Relaxed crystal structures

Er2GaS (Cmcm), relaxed in r2SCAN+rVV10:
{"group": "Cmcm", "cell": {"a": 4.046, "b": 21.46, "c": 3.912}, "sites": [["Er", "4c", 0, 0.0685, 0.25], ["Er", "4c", 0, 0.3179, 0.25], ["Ga", "4c", 0, 0.4606, 0.25], ["S", "4c", 0, 0.1928, 0.25]]}

Dy4MgS7 (Cm), relaxed in r2SCAN+rVV10:
{"group": "Cm", "cell": {"a": 12.508, "b": 3.782, "c": 11.416, "beta": 105.21}, "sites": [["Dy", "2a", 0, 0, 0], ["Dy", "2a", 0.1152, 0, 0.4378], ["Dy", "2a", 0.3072, 0, 0.2044], ["Dy", "2a", 0.6932, 0, 0.7994], ["Mg", "2a", 0.8869, 0, 0.584], ["S", "2a", 0.0361, 0, 0.7821], ["S", "2a", 0.2695, 0, 0.653], ["S", "2a", 0.3387, 0, 0.9543], ["S", "2a", 0.4985, 0, 0.5112], ["S", "2a", 0.6605, 0, 0.0578], ["S", "2a", 0.7449, 0, 0.3653], ["S", "2a", 0.9636, 0, 0.2209]]}

Dy4MgS7 (C2/m), relaxed in r2SCAN+rVV10:
{"group": "C2/m", "cell": {"a": 12.5, "b": 3.802, "c": 11.489, "beta": 104.81}, "sites": [["Mg", "2a", 0, 0, 0], ["Dy", "4i", 0.1118, 0, 0.4119], ["Dy", "4i", 0.3001, 0, 0.1744], ["S", "4i", 0.0388, 0, 0.7949], ["S", "4i", 0.2569, 0, 0.6456], ["S", "4i", 0.3467, 0, 0.9501], ["S", "2d", 0, 0.5, 0.5]]}

CaBi4S7 (C2/m), relaxed in r2SCAN+rVV10:
{"group": "C2/m", "cell": {"a": 13.317, "b": 3.995, "c": 11.978, "beta": 106.24}, "sites": [["Ca", "2a", 0, 0, 0], ["Bi", "4i", 0.1203, 0, 0.4323], ["Bi", "4i", 0.3184, 0, 0.1668], ["S", "4i", 0.0389, 0, 0.7866], ["S", "4i", 0.2682, 0, 0.645], ["S", "4i", 0.3432, 0, 0.9554], ["S", "2d", 0, 0.5, 0.5]]}
